Relaxed structures: amorphous Sn73In16Ga11 oxide

A learned potential made each cell by melting and quenching, and DFT then relaxed it at 0 K.

A cell of the glass, with its volume free (Ga4In6O67Sn26), relaxed in r2SCAN+rVV10:
103
Lattice="10.961 0 0 0 10.961 0 0 0 10.961" pbc="T T T"
O 8.883 7.408 0.022
O 4.858 10.866 0.305
O 2.39 0.318 0.356
O 3.513 6.088 0.487
O 8.44 1.359 0.841
Sn 6.513 0.912 0.94
O 0.026 2.875 0.866
Sn 5.446 6.522 0.927
O 9.031 5.095 1.044
O 1.062 5.363 0.96
O 2.762 3.139 1.085
O 1.575 8.749 1.243
Sn 3.396 9.715 1.363
O 0.215 0.148 1.573
O 7.253 10.061 1.689
O 4.798 8.401 1.831
Sn 9.26 10.574 1.754
Ga 8.823 6.88 1.875
O 7.012 7.17 2.058
Sn 10.516 4.354 2.248
Sn 2.751 4.994 2.232
In 1.721 1.603 2.322
O 9.713 8.621 2.415
O 5.878 1.807 2.542
O 4.74 5.367 2.579
Sn 0.617 7.754 2.718
O 3.245 0.007 2.895
O 10.233 6.257 3.023
Sn 6.398 8.828 3.086
O 2.303 6.815 3.21
O 1.264 4.088 3.331
O 9.284 3.365 3.625
O 9.073 0.078 3.653
O 3.228 2.516 3.847
Sn 4.657 1.136 3.93
O 0.672 1.534 4.137
O 7.547 5.644 4.14
O 5.821 10.423 4.197
O 0.819 8.843 4.369
O 5.107 7.969 4.47
In 5.343 5.82 4.581
O 7.835 8.424 4.554
Sn 9.755 1.659 4.689
Ga 7.821 3.896 4.813
In 9.732 9.354 4.836
O 5.929 3.84 5.119
In 2.557 7.871 5.184
In 1.792 2.877 5.385
O 7.898 2.062 5.473
O 3.564 6.103 5.661
Sn 8.197 6.707 5.726
O 4.839 1.195 5.937
Sn 5.485 9.349 5.942
O 3.48 9.658 5.91
O 9.698 0.069 6.115
O 9.925 7.596 6.074
O 8.724 4.788 6.33
O 0.982 4.661 6.384
O 6.342 6.678 6.412
O 10.453 2.49 6.502
Sn 5.177 3.012 6.75
O 3.329 3.629 6.75
O 7.089 10.061 6.816
O 1.791 1.272 6.859
Sn 7.725 0.885 7.111
O 1.679 7.266 7.086
Ga 2.732 10.713 7.216
Sn 2.614 5.431 7.318
Sn 10.317 4.286 7.469
Sn 10.952 0.67 7.63
O 1.051 9.848 7.558
O 5.153 8.573 7.802
Sn 10.956 7.945 7.863
O 6.41 2.096 8.044
O 5.677 4.542 8.136
O 9.523 9.22 8.26
Sn 5.793 6.621 8.372
O 9.098 1.106 8.486
O 10.105 6.006 8.58
O 3.823 6.465 8.627
O 3.921 0.124 8.691
O 7.75 7.022 8.654
O 10.938 3.355 9.145
O 1.68 5.416 9.226
O 2.816 2.904 9.359
Ga 6.457 3.556 9.521
O 8.332 3.725 9.467
Sn 5.08 9.572 9.529
O 0.436 0.754 9.613
Sn 8.271 8.846 9.703
O 6.936 10.319 9.732
O 0.799 8.205 9.781
Sn 8.6 5.65 10.043
Sn 2.473 7.08 10.067
O 5.804 7.761 10.241
Sn 3.711 1.479 10.279
In 9.662 2.086 10.272
O 3.344 8.893 10.361
Sn 1.437 3.828 10.504
O 5.609 2.285 10.616
O 6.499 5.27 10.598
O 9.592 9.943 10.834
Sn 0.674 10.1 10.762

A cell of the glass, with its volume free (Ga4In6O67Sn26), relaxed in r2SCAN+rVV10:
103
Lattice="10.9341 0 0 0 10.9341 0 0 0 10.9341" pbc="T T T"
Ga 0.674 2.505 0.113
O 7.363 5.381 0.148
Sn 1.424 5.619 0.113
O 10.804 7.043 0.169
O 5.506 7.473 0.158
O 2.58 10.13 0.24
Sn 8.754 3.853 0.31
O 4.378 1.784 0.475
O 9.738 2.134 0.643
O 5.94 10.555 0.563
O 8.343 8.4 0.718
O 2.621 7.193 0.784
O 7.187 2.609 0.921
In 1.082 8.774 0.959
Sn 4.084 10.836 1.225
In 5.387 3.399 1.556
Sn 8.054 6.709 1.605
O 4.269 5.113 1.719
O 10.624 10.348 1.658
O 9.307 5.164 1.76
Sn 4.422 7.138 1.82
O 1.016 1.98 1.878
O 1.382 5.014 2.052
O 4.441 9.069 2.369
Sn 10.082 1.271 2.463
O 6.363 6.697 2.723
O 8.508 10.931 2.94
O 0.744 8.412 3.012
O 3.492 0.314 3.055
O 3.885 2.923 3.092
O 9.529 3.03 3.324
Sn 3.02 4.747 3.315
O 8.761 7.631 3.334
Sn 9.898 9.3 3.264
In 10.68 4.821 3.361
In 2.062 1.678 3.639
O 3.511 6.669 3.62
O 6.469 3.211 3.742
O 6.52 9.139 4.249
O 5.783 0.709 4.256
O 0.25 0.856 4.259
Sn 4.621 9.952 4.253
O 1.498 3.79 4.36
O 0.351 6.37 4.626
Sn 7.099 7.15 4.634
In 1.927 7.571 4.617
O 9.069 5.276 4.749
Sn 8.153 3.506 4.771
O 2.748 9.39 4.835
Sn 7.613 10.844 4.779
Sn 4.915 2.503 4.875
O 9.507 9.935 5.192
O 8.574 1.573 5.345
O 6.421 5.368 5.277
O 3.932 4.341 5.398
O 3.042 1.852 5.541
O 8.458 7.55 6.12
Sn 10.417 0.738 6.162
Sn 10.15 6.386 6.253
O 3.007 6.692 6.294
O 5.829 7.679 6.326
O 4.381 10.535 6.282
Sn 2.052 3.513 6.379
Sn 4.896 5.839 6.571
Ga 2.619 10.001 6.55
O 5.873 2.161 6.663
O 7.091 10.408 6.701
O 8.615 3.688 6.788
O 0.619 4.912 6.941
O 0.347 2.466 7.005
O 1.09 10.803 7.098
O 0.389 7.778 7.166
Sn 7.316 8.53 7.5
Sn 5.484 0.336 7.752
O 9.309 0.817 7.828
Sn 7.115 3.126 7.957
O 3.221 3.729 7.963
O 6.206 4.863 7.967
Ga 2.639 7.214 8.031
O 2.874 9.05 8.134
Sn 10.246 3.919 8.163
O 9.56 5.912 8.235
O 4.312 6.449 8.501
O 9.045 8.945 8.652
O 3.733 0.957 8.77
O 5.979 9.629 8.821
O 6.334 1.652 9.124
O 7.129 7.356 9.139
Sn 10.568 7.541 9.074
O 1.469 6.422 9.197
In 2.032 10.654 9.213
O 8.595 3.299 9.301
Sn 9.846 10.764 9.413
Sn 3.752 2.827 9.647
Sn 5.83 5.909 9.718
O 0.557 1.127 9.794
O 0.358 9.37 9.833
O 5.148 4.082 10.326
O 10.755 4.195 10.277
Sn 6.884 8.992 10.501
O 8.192 10.793 10.472
O 2.223 3.606 10.713
Ga 6.902 1.11 10.845

A cell of the glass, with its volume free (Ga4In6O67Sn26), relaxed in r2SCAN+rVV10:
103
Lattice="10.9766 0 0 0 10.9766 0 0 0 10.9766" pbc="T T T"
Sn 10.077 4.699 0.082
Sn 7.126 7.338 0.327
O 1.554 9.169 0.386
O 7.178 0.57 0.62
Sn 4.084 5.407 0.576
O 4.217 10.556 0.558
Sn 3.413 1.541 0.862
O 9.052 3.237 0.942
O 3.046 3.644 0.986
O 8.465 5.856 1.015
O 5.945 5.756 1.133
O 10.406 0.754 1.21
Ga 7.388 4.341 1.296
O 10.206 8.943 1.437
O 4.399 8.136 1.702
O 0.11 5.25 1.787
O 7.143 8.724 1.804
Sn 0.751 10.325 1.938
Sn 5.884 10.489 1.855
O 3.005 6.092 2.131
O 4.934 1.382 2.209
In 8.578 1.68 2.204
O 2.208 0.768 2.314
Sn 1.863 4.535 2.584
O 7.111 3.244 2.696
Sn 8.808 9.214 2.87
O 7.581 10.975 3.008
O 0.862 2.919 3.22
O 1.659 8.93 3.172
Ga 10.3 5.889 3.36
Sn 3.48 8.053 3.432
In 5.376 2.796 3.635
O 4.887 9.749 3.594
O 10.453 10.275 3.566
O 9.368 7.411 3.707
O 3.404 3.67 3.768
O 1.074 5.766 4.125
O 9.116 1.654 4.244
Sn 2.348 1.994 4.347
O 9.35 4.585 4.264
O 3.981 6.589 4.703
O 8.044 9.422 4.769
In 10.551 2.923 4.947
O 7.109 6.477 4.998
Sn 0.929 9.747 4.986
Ga 8.215 0.302 5.106
O 1.063 0.739 5.059
O 4.193 1.48 5.074
O 6.234 3.657 5.293
O 2.905 9.009 5.278
Sn 5.122 10.445 5.446
Sn 7.941 4.68 5.729
Sn 8.631 7.762 5.657
O 6.562 0.754 5.763
In 2.205 5.284 5.769
O 1.473 3.29 5.866
O 10.449 8.692 5.899
Sn 5.393 6.609 6.12
O 5.905 8.67 6.245
O 9.128 3.266 6.566
In 4.975 2.864 6.749
O 9.232 6.124 6.717
O 9.213 0.26 6.798
O 4.058 4.916 6.781
O 1.236 10.014 7.107
O 4.012 10.459 7.093
O 6.631 5.329 7.217
O 2.079 6.906 7.209
Sn 2.828 8.778 7.305
O 8.329 8.514 7.621
Ga 9.227 1.897 7.701
Sn 10.269 9.743 7.692
O 3.34 2.046 7.833
O 4.514 7.441 7.865
O 6.472 2.752 8.229
O 0.067 1.69 8.269
In 6.327 8.83 8.428
O 1.766 4.651 8.465
Sn 3.303 5.885 8.539
O 10.811 8.026 8.552
Sn 9.158 6.718 8.717
Sn 1.675 2.76 8.765
Sn 3.915 0.407 8.932
O 5.946 10.916 8.864
Sn 6.721 4.607 9.107
O 3.115 9.514 9.198
O 8.865 4.729 9.267
O 8.667 1.609 9.428
O 7.046 6.589 9.358
O 4.662 4.852 9.628
O 10.463 10.345 9.652
Sn 6.673 1.555 9.963
O 2.134 1.206 10.139
O 4.646 1.815 10.232
O 10.752 6.364 10.246
Sn 10.5 1.295 10.299
O 8.719 8.145 10.265
O 0.352 3.176 10.416
O 3.063 6.786 10.383
O 5.626 8.47 10.399
Sn 10.744 8.412 10.574
O 6.678 3.485 10.762
Sn 3.583 8.701 10.975

A cell of the glass, with its volume free (Ga3In5O64Sn26), relaxed in r2SCAN+rVV10:
98
Lattice="10.7415 0 0 0 10.7415 0 0 0 10.7415" pbc="T T T"
O 5.713 5.941 0.051
O 2.777 6.975 0.107
O 0.315 10.738 0.073
Sn 6.999 7.421 0.153
O 8.588 6.248 0.252
O 3.016 9.987 0.433
O 9.261 3.361 0.483
O 6.234 2.761 0.81
Sn 1.969 0.963 1.045
O 3.484 4.154 1.082
O 0.218 5.431 1.175
Sn 4.139 6.201 1.253
O 8.834 0.997 1.502
O 10.244 8.549 1.543
O 5.165 8.019 1.853
Sn 8.463 9.793 1.948
O 3.849 1.168 1.959
Sn 4.199 9.81 2.047
Sn 8.091 2.856 2.091
O 6.407 10.432 2.077
Sn 4.7 2.949 2.164
O 7.74 7.775 2.166
O 1.376 2.531 2.303
In 9.5 6.449 2.253
In 1.593 4.525 2.356
O 1.047 0.159 2.724
O 5.46 5.63 2.947
O 2.83 6.115 2.914
O 8.478 4.664 2.989
O 2.853 8.825 3.2
O 6.322 2.725 3.374
In 0.695 9.024 3.419
Ga 0.451 1.66 3.626
Sn 6.351 7.414 3.611
O 9.45 2.328 3.663
O 3.617 3.58 3.791
O 0.067 7.106 3.829
O 9.333 9.932 3.75
Ga 6.267 10.713 3.891
O 4.489 10.478 4.087
O 0.457 4.522 4.218
Sn 4.056 5.547 4.43
O 6.917 9.114 4.557
Sn 9.313 4.038 4.794
O 7.525 6.408 4.802
O 7.298 0.982 4.942
O 4.708 7.4 4.978
O 1.56 1.853 5.132
Sn 3.555 9.094 5.188
O 1.608 8.966 5.436
Sn 6.164 2.615 5.491
Sn 0.751 6.15 5.454
Sn 3.063 3.055 5.71
O 2.533 5.149 5.725
Sn 8.52 10.153 5.688
O 4.964 4.354 5.915
O 4.508 1.71 5.991
O 7.702 3.703 5.96
O 10.434 0.028 6.086
O 9.672 5.608 6.145
O 9.619 8.384 6.119
O 10.027 2.885 6.334
Sn 8.233 7.014 6.515
Sn 0.652 1.57 6.968
O 4.209 9.214 7.129
O 1.186 7.12 7.152
O 7.268 8.902 7.164
Sn 0.557 9.173 7.205
O 8.043 0.669 7.285
O 2.188 2.861 7.52
O 1.823 0.086 7.619
O 6.727 6.473 7.7
Sn 8.535 2.714 7.759
Ga 5.434 7.943 7.826
O 6.501 2.984 8.02
In 5.428 4.936 7.963
O 4.045 6.593 8.13
O 10.218 1.867 8.594
O 9.779 9.493 8.626
O 8.935 4.463 8.66
Sn 7.513 10.155 8.848
In 3.418 10.333 8.946
O 5.561 0.224 9.009
Sn 2.138 6.757 8.986
O 1.727 8.801 9.066
O 4.465 3.779 9.309
O 1.401 4.854 9.293
Sn 2.552 3.254 9.491
O 6.095 8.539 9.488
O 0.042 6.955 9.585
O 7.873 1.308 9.736
Sn 5.703 2.091 9.687
O 3.545 1.536 9.963
Sn 10.056 5.107 10.137
Sn 10.653 8.812 10.304
Sn 9.822 1.565 10.503
O 1.116 2.375 10.561
O 8.219 9.236 10.698

A cell of the glass, with its volume free (Ga5In5O67Sn26), relaxed in r2SCAN+rVV10:
103
Lattice="10.9871 0 0 0 10.9871 0 0 0 10.9871" pbc="T T T"
O 8.193 2.394 0.056
O 2.814 0.583 0.172
Sn 1.061 6.27 0.201
O 3.41 4.17 0.346
Sn 4.833 0.411 0.401
O 8.062 5.305 0.401
O 6.818 10.906 0.417
Sn 10.169 8.645 0.646
Sn 6.805 3.689 0.853
O 1.191 8.346 1.003
O 10.112 3.837 1.277
O 5.345 5.56 1.408
O 10.367 6.68 1.509
O 5.51 2.233 1.554
O 1.958 2.57 1.647
O 6.394 8.558 1.83
O 0.054 0.775 1.998
O 2.041 6.002 1.97
Sn 2.093 0.446 2.09
Sn 8.962 5.519 2.25
O 4.141 0.091 2.382
In 3.185 4.337 2.451
O 9.613 9.181 2.531
Sn 0.149 2.803 2.591
O 7.566 4.069 2.644
Sn 5.476 7.028 2.826
O 3.758 8.225 2.794
Sn 1.796 7.785 2.905
O 7.645 6.749 3.222
O 1.455 9.743 3.315
Sn 9.709 0.095 3.383
Ga 5.307 1.869 3.355
Sn 7.73 8.797 3.415
O 7.781 10.797 3.547
O 9.527 2.104 3.586
O 1.301 3.929 3.746
Ga 4.609 9.809 3.74
O 3.999 3.104 3.937
O 4.35 5.739 3.883
O 1.968 1.131 4.021
O 9.709 4.756 4.005
Ga 8.35 3.385 4.243
O 5.894 8.553 4.311
O 0.651 6.959 4.406
O 5.329 0.508 4.57
O 6.571 2.797 4.587
O 10.602 0.151 5.175
O 3.463 9.573 5.226
Sn 0.475 4.934 5.279
O 8.712 8.665 5.289
Sn 1.572 10.49 5.293
Sn 4.524 4.505 5.427
In 2.392 2.491 5.604
O 2.545 4.633 5.917
Sn 10.457 7.858 6.012
Sn 6.366 1.498 6.104
O 8.753 3.134 6.066
O 0.384 2.983 6.223
O 6.081 5.344 6.328
O 8.237 0.517 6.375
O 1.04 8.931 6.394
O 4.49 2.727 6.548
O 10.38 5.967 6.597
O 2.384 0.724 6.669
Sn 9.968 1.571 6.754
Sn 4.457 9.539 6.926
O 6.22 8.352 6.998
Sn 7.806 9.601 7.02
O 5.948 10.817 7.041
In 7.982 4.345 7.485
O 9.536 8.679 7.732
O 0.032 0.266 7.843
O 6.697 2.679 7.793
O 3.847 7.804 7.829
Sn 5.624 6.642 7.851
O 7.645 6.267 8.216
O 4.385 5.08 8.474
Sn 4.852 3.028 8.639
O 3.7 10.366 8.561
O 9.118 1.886 8.718
In 1.94 0.644 8.801
Ga 10.595 9.753 8.854
O 7.535 10.056 8.983
O 2.984 2.505 9.09
O 9.386 4.534 9.062
O 1.374 9.549 9.411
Sn 3.147 8.706 9.614
O 5.542 1.394 9.72
Sn 7.589 0.919 9.755
Sn 8.858 6.331 9.813
O 5.66 7.14 9.838
O 10.703 7.207 9.945
O 5.911 4.091 10.126
O 0.627 1.89 10.184
Sn 10.04 3.089 10.272
O 2.856 6.847 10.35
O 0.833 4.477 10.379
Sn 4.515 5.613 10.527
O 9.908 10.234 10.501
Ga 2.065 3.032 10.679
In 6.584 8.883 10.742
O 8.388 7.927 10.9
O 4.514 9.402 10.911
